Relaxed structures: Cmce BaB2Se6(001) on P4/nmm SnO(001)

2 cells of BaB2Se6(001) on 6 of SnO(001), with [010] along [100]; the film is strained by +1.0% and −1.3% in the plane and +0.4% along its normal. The learned potential PET-MAD placed the film on the substrate, for up to three pairs of terminations. DFT then relaxed up to 6 Å on each side of the interface, with the rest of the substrate held and the rest of the film rigid, and the same atoms of each slab alone.

The interface (16 B, 8 Ba, 60 O, 48 Se and 60 Sn atoms), relaxed in r2SCAN+rVV10:
192
Lattice="7.5945 0 0 0 11.3917 0 0 0 57.6" pbc="T T F"
Sn 3.792 1.901 7.171
Sn 7.59 1.901 7.171
Sn 3.792 5.698 7.171
Sn 7.59 5.698 7.171
Sn 3.792 9.496 7.171
Sn 7.59 9.496 7.171
O 3.792 0.003 8.333
O 7.589 0.003 8.333
O 1.893 1.902 8.333
O 5.69 1.902 8.333
O 3.792 3.801 8.333
O 7.589 3.801 8.333
O 1.893 5.699 8.333
O 5.69 5.699 8.333
O 3.792 7.598 8.333
O 7.589 7.598 8.333
O 1.893 9.496 8.333
O 5.69 9.496 8.333
Sn 1.894 0.003 9.485
Sn 5.692 0.003 9.485
Sn 1.894 3.8 9.485
Sn 5.692 3.8 9.485
Sn 1.894 7.598 9.485
Sn 5.692 7.598 9.485
Sn 0 1.899 12.077
Sn 3.797 1.899 12.077
Sn 0 5.696 12.077
Sn 3.797 5.696 12.077
Sn 0 9.493 12.077
Sn 3.797 9.493 12.077
O 0 0 13.228
O 3.797 0 13.228
O 1.899 1.899 13.228
O 5.696 1.899 13.228
O 0 3.797 13.228
O 3.797 3.797 13.228
O 1.899 5.696 13.228
O 5.696 5.696 13.228
O 0 7.594 13.228
O 3.797 7.594 13.228
O 1.899 9.493 13.228
O 5.696 9.493 13.228
Sn 1.899 0 14.38
Sn 5.696 0 14.38
Sn 1.899 3.797 14.38
Sn 5.696 3.797 14.38
Sn 1.899 7.594 14.38
Sn 5.696 7.594 14.38
Sn 0 1.899 16.848
Sn 3.797 1.899 16.848
Sn 0 5.696 16.848
Sn 3.797 5.696 16.848
Sn 0 9.493 16.848
Sn 3.797 9.493 16.848
O 0 0 17.999
O 3.797 0 17.999
O 1.899 1.899 17.999
O 5.696 1.899 17.999
O 0 3.797 17.999
O 3.797 3.797 17.999
O 1.899 5.696 17.999
O 5.696 5.696 17.999
O 0 7.594 17.999
O 3.797 7.594 17.999
O 1.899 9.493 17.999
O 5.696 9.493 17.999
Sn 1.899 0 19.151
Sn 5.696 0 19.151
Sn 1.899 3.797 19.151
Sn 5.696 3.797 19.151
Sn 1.899 7.594 19.151
Sn 5.696 7.594 19.151
Sn 0 1.899 21.618
Sn 3.797 1.899 21.618
Sn 0 5.696 21.618
Sn 3.797 5.696 21.618
Sn 0 9.493 21.618
Sn 3.797 9.493 21.618
O 0 0 22.77
O 3.797 0 22.77
O 1.899 1.899 22.77
O 5.696 1.899 22.77
O 0 3.797 22.77
O 3.797 3.797 22.77
O 1.899 5.696 22.77
O 5.696 5.696 22.77
O 0 7.594 22.77
O 3.797 7.594 22.77
O 1.899 9.493 22.77
O 5.696 9.493 22.77
Sn 1.899 0 23.922
Sn 5.696 0 23.922
Sn 1.899 3.797 23.922
Sn 5.696 3.797 23.922
Sn 1.899 7.594 23.922
Sn 5.696 7.594 23.922
Sn 3.792 1.913 26.459
Sn 7.591 1.887 26.462
Sn 0.007 5.7 26.457
Sn 3.8 5.687 26.48
Sn 3.8 9.487 26.456
Sn 7.593 9.503 26.48
O 3.791 0.005 27.573
O 1.896 1.891 27.607
O 5.691 1.91 27.604
O 7.593 3.791 27.581
O 1.893 5.695 27.629
O 5.711 5.694 27.612
O 0.008 7.607 27.617
O 3.803 7.583 27.619
O 1.909 9.495 27.614
O 5.686 9.493 27.627
O 3.797 3.802 27.652
O 0.001 11.389 27.656
Sn 1.919 0.002 28.772
Sn 5.668 0.015 28.77
Sn 1.878 3.784 28.775
Sn 5.715 3.797 28.773
Sn 1.91 7.596 28.776
Sn 5.708 7.591 28.773
Se 3.45 4.908 32.085
Se 7.261 10.446 32.107
Se 4.81 1.267 32.323
Se 1.006 2.68 32.311
Se 1.069 7.082 32.481
Se 4.875 8.286 32.495
B 2.545 3.549 33.348
B 6.349 0.409 33.368
B 2.575 6.132 33.486
B 6.38 9.227 33.507
Ba 6.33 4.863 33.75
Ba 2.542 10.491 33.762
Se 0.07 1.675 34.266
Se 3.866 2.298 34.259
Se 3.886 7.355 34.447
Se 0.093 7.988 34.454
Se 1.894 4.78 34.919
Se 5.696 10.575 34.942
Se 5.544 4.83 37.153
Se 1.747 10.526 37.153
Se 3.913 1.514 37.628
Se 0.105 2.488 37.634
Se 0.116 7.21 37.628
Se 3.902 8.184 37.634
B 2.485 0.437 38.592
B 6.283 3.558 38.615
Ba 2.484 4.845 38.606
B 6.282 6.133 38.592
B 2.486 9.253 38.615
Ba 6.281 10.541 38.606
Se 1.074 1.518 39.57
Se 4.863 2.473 39.581
Se 4.872 7.214 39.57
Se 1.066 8.169 39.581
Se 7.015 4.862 40.059
Se 3.218 10.557 40.059
Se 3.212 4.859 42.316
Se 7.01 10.555 42.316
Se 4.872 1.521 42.809
Se 1.067 2.472 42.799
Se 1.075 7.217 42.809
Se 4.864 8.168 42.799
B 6.282 0.437 43.785
B 2.486 3.557 43.766
Ba 6.276 4.854 43.767
B 2.485 6.133 43.785
B 6.283 9.253 43.766
Ba 2.479 10.55 43.767
Se 3.906 2.492 44.748
Se 0.109 8.188 44.748
Se 0.121 1.504 44.751
Se 3.918 7.2 44.751
Se 1.743 4.831 45.224
Se 5.54 10.527 45.224
Se 5.755 4.826 47.459
Se 1.958 10.522 47.459
Se 3.893 1.653 48.063
Se 0.101 2.302 48.063
Se 0.096 7.349 48.063
Se 3.898 7.998 48.063
Ba 2.541 4.827 48.602
Ba 6.338 10.523 48.602
B 2.582 0.408 48.989
B 6.381 3.544 48.987
B 6.38 6.104 48.989
B 2.584 9.24 48.987
Se 1.047 1.279 49.99
Se 4.846 2.675 49.989
Se 4.844 6.975 49.99
Se 1.048 8.371 49.989
Se 7.23 4.824 50.358
Se 3.433 10.52 50.358

The strained slab of Cmce BaB2Se6(001) alone (16 B, 8 Ba and 48 Se atoms), relaxed in r2SCAN+rVV10:
72
Lattice="7.5945 0 0 0 11.3917 0 0 0 32" pbc="T T F"
Se 3.359 4.849 6.856
Se 7.155 10.544 6.857
Se 4.771 1.315 7.207
Se 0.975 2.687 7.208
Se 0.977 7.014 7.21
Se 4.775 8.38 7.21
B 6.295 0.429 8.222
B 2.499 3.573 8.222
B 2.501 6.125 8.223
B 6.297 9.269 8.225
Ba 6.262 4.851 8.576
Ba 2.465 10.544 8.577
Se 0.023 1.67 9.139
Se 3.823 2.332 9.139
Se 3.824 7.365 9.142
Se 0.028 8.03 9.142
Se 1.841 4.849 9.746
Se 5.637 10.546 9.748
Se 5.478 4.857 11.962
Se 1.681 10.553 11.962
Se 3.847 1.542 12.437
Se 0.039 2.516 12.444
Se 0.05 7.237 12.437
Se 3.836 8.212 12.444
B 2.419 0.465 13.402
B 6.217 3.585 13.424
Ba 2.418 4.873 13.416
B 6.216 6.161 13.402
B 2.42 9.281 13.424
Ba 6.215 10.569 13.416
Se 1.008 1.546 14.379
Se 4.797 2.501 14.39
Se 4.806 7.242 14.379
Se 1 8.196 14.39
Se 6.949 4.889 14.868
Se 3.152 10.585 14.868
Se 3.147 4.887 17.125
Se 6.944 10.583 17.125
Se 4.806 1.549 17.618
Se 1.001 2.499 17.608
Se 1.009 7.245 17.618
Se 4.798 8.195 17.608
B 6.216 0.465 18.594
B 2.42 3.585 18.575
Ba 6.21 4.882 18.576
B 2.419 6.161 18.594
B 6.218 9.281 18.575
Ba 2.413 10.578 18.576
Se 0.055 1.532 19.56
Se 3.84 2.52 19.557
Se 3.852 7.228 19.56
Se 0.043 8.216 19.557
Se 1.677 4.858 20.033
Se 5.474 10.554 20.033
Se 5.69 4.853 22.268
Se 1.892 10.549 22.268
Se 3.827 1.68 22.873
Se 0.035 2.33 22.873
Se 0.03 7.376 22.873
Se 3.832 8.025 22.873
Ba 2.475 4.854 23.411
Ba 6.272 10.55 23.411
B 2.516 0.436 23.798
B 6.315 3.572 23.796
B 6.314 6.132 23.798
B 2.518 9.268 23.796
Se 0.981 1.307 24.8
Se 4.78 2.703 24.798
Se 4.778 7.003 24.8
Se 0.982 8.399 24.798
Se 7.164 4.852 25.167
Se 3.367 10.548 25.167
